Relaxed surfaces of Fe7Co2 (P-3m1)

Miller indices refer to the conventional cell with roughly a = 4.0 Å, c = 7.4 Å. A slab's termination, or an adsorbate's site, needn't be the most stable one. Unless it was free, the lattice is the bulk crystal's, which may come from another functional.

A (11-20) slab (12 Co and 42 Fe atoms, net moment 136.6 μB), relaxed in r2SCAN:
54
Lattice="6.95 0 0 0 7.3993 0 0 0 24.1715" pbc="T T F"
Fe 3.475 0 6.952
Fe 5.767 3.345 7.009
Fe 1.183 4.054 7.009
Fe 5.826 0.811 7.092
Fe 3.457 2.449 7.101
Fe 3.493 4.951 7.101
Fe 1.124 6.588 7.092
Co 1.164 1.639 7.169
Co 5.786 5.76 7.169
Fe 0 0 9.082
Fe 2.329 0.811 9.07
Co 4.633 1.639 9.063
Fe 6.941 2.456 9.062
Fe 2.311 3.332 9.067
Fe 4.639 4.067 9.067
Fe 0.009 4.943 9.062
Co 2.317 5.761 9.063
Fe 4.621 6.588 9.07
Fe 3.475 0 11.085
Fe 5.791 0.821 11.09
Co 1.157 1.643 11.08
Fe 3.473 2.447 11.085
Fe 5.79 3.325 11.083
Fe 1.16 4.075 11.083
Fe 3.477 4.953 11.085
Co 5.793 5.756 11.08
Fe 1.159 6.578 11.09
Fe 0 0 13.087
Fe 2.316 0.821 13.082
Co 4.632 1.643 13.091
Fe 6.948 2.447 13.087
Fe 2.315 3.325 13.088
Fe 4.635 4.075 13.088
Fe 0.002 4.953 13.087
Co 2.318 5.756 13.091
Fe 4.634 6.578 13.082
Fe 3.475 0 15.089
Fe 5.804 0.811 15.101
Co 1.158 1.639 15.108
Fe 3.466 2.456 15.11
Fe 5.786 3.332 15.105
Fe 1.164 4.067 15.105
Fe 3.484 4.943 15.11
Co 5.792 5.761 15.108
Fe 1.146 6.588 15.101
Co 4.639 1.639 17.003
Co 2.311 5.76 17.003
Fe 2.351 0.811 17.08
Fe 6.932 2.449 17.071
Fe 0.018 4.951 17.071
Fe 4.599 6.588 17.08
Fe 0 0 17.219
Fe 2.292 3.345 17.162
Fe 4.658 4.054 17.162

A (01-13) slab (12 Co and 42 Fe atoms, net moment 136.5 μB), relaxed in r2SCAN:
54
Lattice="4.0126 0 0 -2.0063 12.784 0 0 0 24.2567" pbc="T T F"
Fe 2.006 2.856 7.019
Fe 0 9.959 6.971
Fe 0 1.367 7.12
Fe 0 4.23 7.127
Fe 2.006 5.735 7.085
Fe 2.006 8.508 7.136
Fe 2.006 11.4 7.127
Co 0 7.118 7.192
Co 0 12.782 7.209
Fe 0 0.002 9.118
Fe 2.006 1.434 9.104
Co 0 2.838 9.098
Fe 2.006 4.244 9.103
Fe 0 5.694 9.082
Fe 2.006 7.08 9.143
Fe 0 8.55 9.084
Co 2.006 9.947 9.096
Fe 0 11.351 9.103
Fe 0 1.42 11.124
Fe 2.006 2.838 11.12
Fe 0 4.252 11.128
Co 2.006 5.669 11.123
Fe 0 7.082 11.143
Fe 2.006 8.537 11.095
Fe 2.006 11.369 11.114
Co 0 12.779 11.124
Fe 0 9.916 11.151
Fe 2.006 1.419 13.114
Co 0 2.832 13.134
Fe 2.006 4.249 13.129
Fe 0 5.663 13.137
Fe 2.006 7.082 13.132
Co 0 8.506 13.133
Fe 2.006 9.917 13.143
Fe 0 11.37 13.106
Fe 2.006 12.748 13.161
Fe 0 1.421 15.114
Fe 2.006 8.5 15.139
Fe 2.006 2.807 15.175
Fe 0 4.258 15.154
Co 2.006 5.663 15.159
Fe 0 7.067 15.153
Fe 0 9.934 15.153
Co 2.006 11.338 15.161
Fe 0 12.736 15.172
Co 0 8.503 17.047
Co 2.006 1.383 17.065
Fe 2.006 4.272 17.129
Fe 2.006 7.135 17.136
Fe 2.006 9.885 17.13
Fe 2.006 12.777 17.121
Fe 0 2.766 17.172
Fe 0 5.645 17.238
Fe 0 11.327 17.286

A (0001) slab (4 Co and 14 Fe atoms, net moment 45.3 μB), relaxed in r2SCAN with the first 6 atoms held:
18
Lattice="4.0126 0 0 -2.0063 3.475 0 0 0 28.0588" pbc="T T F"
Fe 0 2.317 11.962
Co 2.006 1.158 12.787
Fe 0 0 13.59
Fe 0 2.317 14.469
Fe 2.006 1.158 15.218
Fe 0 0 16.098
Fe 0 2.317 7.153
Fe 2.006 1.158 7.877
Fe 0 0 8.613
Co 0 2.317 9.494
Fe 2.006 1.158 10.335
Fe 0 0 11.132
Co 0 2.317 16.902
Fe 2.006 1.158 17.715
Fe 0 0 18.551
Fe 0 2.317 19.472
Co 2.006 1.158 20.096
Fe 0 0 20.867

A (10-10) slab (6 Co and 21 Fe atoms, net moment 69.9 μB), relaxed in r2SCAN with the first 9 atoms held:
27
Lattice="4.0126 0 0 0 7.3993 0 0 0 23.4067" pbc="T T F"
Fe 2.006 0 10.545
Fe 2.006 2.446 10.545
Fe 2.006 4.954 10.545
Fe 0 0.818 11.703
Fe 0 3.325 11.703
Co 0 5.756 11.703
Co 2.006 1.643 12.862
Fe 2.006 4.074 12.862
Fe 2.006 6.581 12.862
Fe 0 2.322 7.149
Fe 0 4.824 7.14
Fe 0 7.261 7.051
Fe 2.006 0.829 8.172
Fe 2.006 3.348 8.159
Co 2.006 5.784 8.194
Co 0 1.633 9.385
Fe 0 4.075 9.384
Fe 0 6.583 9.386
Fe 0 2.462 14.01
Fe 0 4.95 14.029
Fe 0 7.397 14.036
Fe 2.006 0.788 15.229
Fe 2.006 3.311 15.247
Co 2.006 5.724 15.219
Co 0 1.746 16.163
Fe 0 4.181 16.344
Fe 0 6.701 16.286

A (01-12) slab (10 Co and 35 Fe atoms, net moment 114.6 μB), relaxed in r2SCAN:
45
Lattice="4.0126 0 0 0 10.1515 0 0 0 26.4726" pbc="T T F"
Fe 0 4.465 7.212
Fe 2.006 6.127 7.332
Co 0 7.395 7.718
Fe 2.006 8.773 7.926
Fe 0 0.044 8.053
Fe 2.006 1.437 8.44
Co 0 2.745 8.805
Fe 2.006 4.129 8.904
Fe 0 5.57 9.254
Fe 2.006 6.938 9.605
Fe 0 8.387 9.849
Co 2.006 9.763 10.12
Fe 0 0.973 10.41
Fe 2.006 2.382 10.679
Fe 0 3.775 10.993
Co 2.006 5.158 11.255
Fe 0 6.539 11.563
Fe 2.006 7.981 11.808
Fe 0 9.319 12.137
Fe 2.006 0.601 12.376
Co 0 1.976 12.672
Fe 2.006 3.37 12.953
Fe 0 4.758 13.236
Fe 2.006 6.146 13.52
Co 0 7.541 13.8
Fe 2.006 8.915 14.097
Fe 0 0.198 14.336
Fe 2.006 1.535 14.664
Fe 0 2.977 14.91
Co 2.006 4.358 15.217
Fe 0 5.742 15.48
Fe 2.006 7.134 15.794
Fe 0 8.544 16.062
Co 2.006 9.905 16.352
Fe 0 1.129 16.623
Fe 2.006 2.578 16.867
Fe 0 3.946 17.219
Fe 2.006 5.387 17.568
Co 0 6.772 17.667
Fe 2.006 8.079 18.033
Fe 0 9.472 18.42
Fe 2.006 0.743 18.547
Co 0 2.122 18.755
Fe 2.006 3.39 19.141
Fe 0 5.052 19.261

A (01-11) slab (16 Co and 56 Fe atoms, net moment 183.1 μB), relaxed in r2SCAN:
72
Lattice="4.0126 0 0 0 16.3494 0 0 0 26.7216" pbc="T T F"
Fe 0 0.062 7.223
Fe 2.006 12.693 7.515
Fe 0 4.561 7.566
Fe 2.006 1.36 7.838
Fe 0 9.379 7.896
Fe 2.006 6.096 8.137
Fe 0 14.149 8.181
Co 0 2.439 8.555
Co 2.006 10.611 8.572
Co 2.006 15.37 8.741
Co 0 7.149 8.881
Fe 0 11.858 9.037
Fe 2.006 3.728 9.071
Fe 2.006 8.393 9.428
Fe 0 0.241 9.53
Fe 0 4.955 9.844
Fe 2.006 13.142 9.812
Fe 2.006 1.496 10.217
Fe 0 9.637 10.203
Fe 2.006 6.148 10.568
Fe 0 14.321 10.569
Fe 0 2.717 10.942
Fe 2.006 10.886 10.921
Fe 2.006 15.613 11.238
Fe 0 7.435 11.268
Co 2.006 3.952 11.612
Co 0 12.12 11.595
Co 0 0.481 11.977
Co 2.006 8.656 11.962
Fe 0 5.167 12.328
Fe 2.006 13.343 12.305
Fe 2.006 1.719 12.677
Fe 0 9.895 12.658
Fe 2.006 6.459 12.991
Fe 0 14.633 12.994
Fe 0 2.953 13.369
Fe 2.006 11.131 13.353
Fe 0 7.625 13.731
Fe 2.006 15.8 13.727
Fe 0 12.365 14.045
Fe 2.006 4.188 14.064
Fe 0 0.74 14.417
Fe 2.006 8.916 14.393
Co 2.006 13.602 14.744
Co 0 5.427 14.76
Co 2.006 1.964 15.126
Co 0 10.132 15.109
Fe 2.006 6.649 15.453
Fe 0 14.82 15.483
Fe 0 3.198 15.801
Fe 2.006 11.366 15.78
Fe 0 7.936 16.154
Fe 2.006 16.112 16.152
Fe 2.006 4.446 16.519
Fe 0 12.587 16.505
Fe 0 0.942 16.909
Fe 2.006 9.129 16.877
Fe 2.006 13.842 17.192
Fe 0 5.69 17.294
Fe 2.006 2.226 17.685
Fe 0 10.356 17.651
Co 2.006 6.935 17.841
Co 0 15.063 17.981
Co 0 3.473 18.149
Co 2.006 11.644 18.166
Fe 2.006 16.284 18.541
Fe 0 7.988 18.584
Fe 2.006 4.704 18.825
Fe 0 12.724 18.883
Fe 0 1.391 19.207
Fe 2.006 9.523 19.156
Fe 2.006 14.021 19.499

A (11-21) slab (12 Co and 42 Fe atoms, net moment 137.9 μB), relaxed in r2SCAN with the first 20 atoms held:
54
Lattice="6.95 0 0 3.475 7.6665 0 0 0 25.528" pbc="T T F"
Fe 4.633 2.882 10.713
Fe 6.95 3.731 10.943
Co 2.317 4.506 11.153
Fe 4.633 5.302 11.369
Fe 6.95 6.091 11.583
Fe 9.267 6.881 11.797
Co 1.158 0.011 12.013
Fe 3.475 0.785 12.223
Fe 5.792 1.634 12.453
Fe 1.158 2.357 12.649
Fe 3.475 3.206 12.879
Co 5.792 3.98 13.089
Fe 8.108 4.777 13.305
Fe 3.475 5.566 13.519
Fe 5.792 6.356 13.733
Co 8.108 7.152 13.949
Fe 6.95 0.26 14.159
Fe 2.317 1.109 14.389
Fe 4.633 1.832 14.585
Fe 6.95 2.681 14.816
Fe 6.884 4.79 7.167
Co 9.176 5.582 7.455
Fe 4.582 6.307 7.56
Fe 6.92 7.145 7.652
Fe 5.797 0.259 7.941
Co 1.135 1.023 8.208
Fe 3.434 1.844 8.342
Fe 5.771 2.723 8.503
Fe 8.139 3.385 8.71
Fe 3.521 4.241 8.964
Co 5.798 5.033 9.23
Fe 8.101 5.82 9.455
Fe 3.476 6.61 9.645
Fe 5.8 7.414 9.858
Co 4.629 0.544 10.057
Fe 6.942 1.326 10.274
Fe 2.317 2.171 10.505
Co 2.312 3.452 15.057
Fe 4.622 4.247 15.268
Fe 6.95 5.044 15.463
Fe 9.284 5.817 15.677
Co 4.64 6.63 15.894
Fe 6.95 7.422 16.093
Fe 5.807 0.588 16.301
Fe 1.135 1.328 16.585
Fe 3.46 2.14 16.783
Co 5.773 2.938 16.933
Fe 8.071 3.76 17.193
Fe 3.488 4.486 17.536
Fe 5.835 5.333 17.587
Co 8.141 6.17 17.727
Fe 3.52 6.906 17.953
Fe 2.431 0.106 18.271
Fe 4.841 0.823 18.37

A (12-33) slab (18 Co and 63 Fe atoms, net moment 208.7 μB), relaxed in r2SCAN:
81
Lattice="8.4173 0 0 0.9564 10.5732 0 0 0 23.4491" pbc="T T F"
Fe 5.39 3.194 7.103
Fe 0.77 4.355 7.129
Fe 4.546 5.545 7.138
Fe 8.474 6.705 7.06
Fe 3.897 7.893 7.073
Fe 3.131 10.276 7.141
Fe 7.72 9.095 7.155
Co 6.051 0.87 7.264
Co 1.473 2.046 7.268
Fe 8.411 0.013 8.177
Fe 3.858 1.209 8.16
Fe 7.69 2.378 8.197
Fe 3.117 3.564 8.182
Co 6.985 4.725 8.193
Co 2.382 5.892 8.209
Fe 6.252 7.063 8.179
Fe 1.68 8.236 8.201
Fe 5.48 9.426 8.198
Fe 6.27 0.18 9.418
Fe 1.682 1.354 9.427
Fe 5.494 2.543 9.4
Fe 0.969 3.716 9.387
Fe 4.837 4.896 9.368
Fe 8.653 6.074 9.396
Fe 4.068 7.248 9.403
Co 7.93 8.407 9.402
Co 3.357 9.587 9.399
Fe 7.225 3.916 10.544
Fe 5.794 8.611 10.549
Fe 4.058 0.392 10.571
Co 7.932 1.563 10.563
Co 3.362 2.746 10.559
Fe 2.636 5.093 10.561
Fe 6.454 6.269 10.571
Fe 1.914 7.44 10.555
Fe 1.193 9.783 10.569
Fe 1.913 0.588 11.725
Fe 5.792 1.764 11.692
Fe 1.196 2.938 11.72
Fe 5.021 4.12 11.723
Co 8.887 5.285 11.723
Co 4.312 6.465 11.726
Fe 8.179 7.63 11.726
Fe 3.586 8.812 11.729
Fe 7.408 9.986 11.757
Fe 8.185 0.785 12.878
Fe 3.59 1.967 12.88
Fe 7.405 3.139 12.9
Fe 2.868 4.31 12.894
Fe 6.746 5.481 12.878
Fe 2.147 6.657 12.888
Fe 5.974 7.834 12.905
Co 1.42 9.004 12.89
Co 5.268 10.187 12.886
Fe 5.973 0.996 14.031
Co 1.425 2.163 14.05
Co 5.27 3.343 14.047
Fe 0.714 4.502 14.046
Fe 7.705 9.207 14.049
Fe 3.1 10.396 14.022
Fe 4.546 5.676 14.053
Fe 8.362 6.854 14.081
Fe 3.813 8.034 14.062
Fe 3.102 3.514 15.248
Co 2.4 5.858 15.241
Fe 3.832 1.164 15.272
Fe 7.72 2.323 15.251
Fe 6.947 4.687 15.27
Co 6.215 7.025 15.256
Fe 1.665 8.186 15.268
Fe 5.509 9.372 15.252
Fe 9.341 10.541 15.289
Co 6.192 0.307 16.185
Co 3.309 9.703 16.181
Fe 1.651 1.474 16.308
Fe 5.479 2.655 16.294
Fe 8.654 6.205 16.311
Fe 4.012 7.395 16.32
Fe 7.81 8.556 16.346
Fe 0.885 3.857 16.377
Fe 4.726 5.045 16.389

A (10-16) slab (18 Co and 63 Fe atoms, net moment 208.9 μB), relaxed in r2SCAN:
81
Lattice="4.0126 0 0 0 22.1241 0 0 0 23.5071" pbc="T T F"
Fe 0 6.669 7.142
Fe 0 9.171 7.076
Fe 0 16.494 7.124
Fe 0 21.477 7.088
Fe 0 1.819 7.155
Fe 0 11.636 7.151
Fe 0 19.025 7.155
Co 0 4.231 7.299
Co 0 14.049 7.272
Co 2.006 0.812 8.212
Fe 2.006 3.259 8.225
Fe 2.006 5.73 8.186
Fe 2.006 8.186 8.209
Co 2.006 10.643 8.208
Fe 2.006 13.086 8.209
Fe 2.006 15.564 8.245
Fe 2.006 17.998 8.163
Fe 2.006 20.497 8.216
Fe 0 0.019 9.417
Fe 0 2.475 9.418
Co 0 7.395 9.409
Fe 0 9.84 9.387
Fe 0 14.768 9.422
Fe 0 17.239 9.441
Co 0 19.685 9.407
Fe 0 4.946 9.454
Fe 0 12.317 9.456
Fe 2.006 11.477 10.547
Fe 2.006 1.66 10.583
Co 2.006 4.12 10.599
Fe 2.006 6.568 10.569
Fe 2.006 9.043 10.6
Fe 2.006 13.958 10.632
Co 2.006 16.41 10.593
Fe 2.006 18.866 10.584
Fe 2.006 21.319 10.561
Co 0 0.84 11.743
Fe 0 3.297 11.747
Fe 0 8.199 11.704
Fe 0 20.501 11.732
Fe 0 5.775 11.803
Fe 0 10.677 11.76
Co 0 13.133 11.764
Fe 0 15.597 11.775
Fe 0 18.049 11.754
Fe 2.006 0.016 12.875
Fe 2.006 4.931 12.907
Fe 2.006 7.406 12.938
Co 2.006 9.854 12.908
Fe 2.006 12.314 12.924
Fe 2.006 14.779 12.946
Fe 2.006 17.232 12.923
Co 2.006 19.688 12.914
Fe 2.006 2.497 12.96
Fe 0 1.657 14.052
Fe 0 4.134 14.12
Co 0 6.579 14.098
Fe 0 9.028 14.053
Fe 0 11.499 14.089
Fe 0 13.955 14.091
Co 0 16.413 14.1
Fe 0 18.859 14.066
Fe 0 21.33 14.085
Fe 2.006 0.888 15.298
Co 2.006 3.331 15.299
Fe 2.006 5.788 15.298
Fe 2.006 8.244 15.321
Fe 2.006 10.715 15.282
Co 2.006 13.162 15.295
Fe 2.006 15.601 15.291
Fe 2.006 18.1 15.344
Fe 2.006 20.534 15.262
Co 0 9.743 16.209
Co 0 22.049 16.235
Fe 0 2.338 16.356
Fe 0 4.803 16.431
Fe 0 7.305 16.365
Fe 0 12.155 16.352
Fe 0 14.621 16.419
Fe 0 17.073 16.352
Fe 0 19.604 16.383
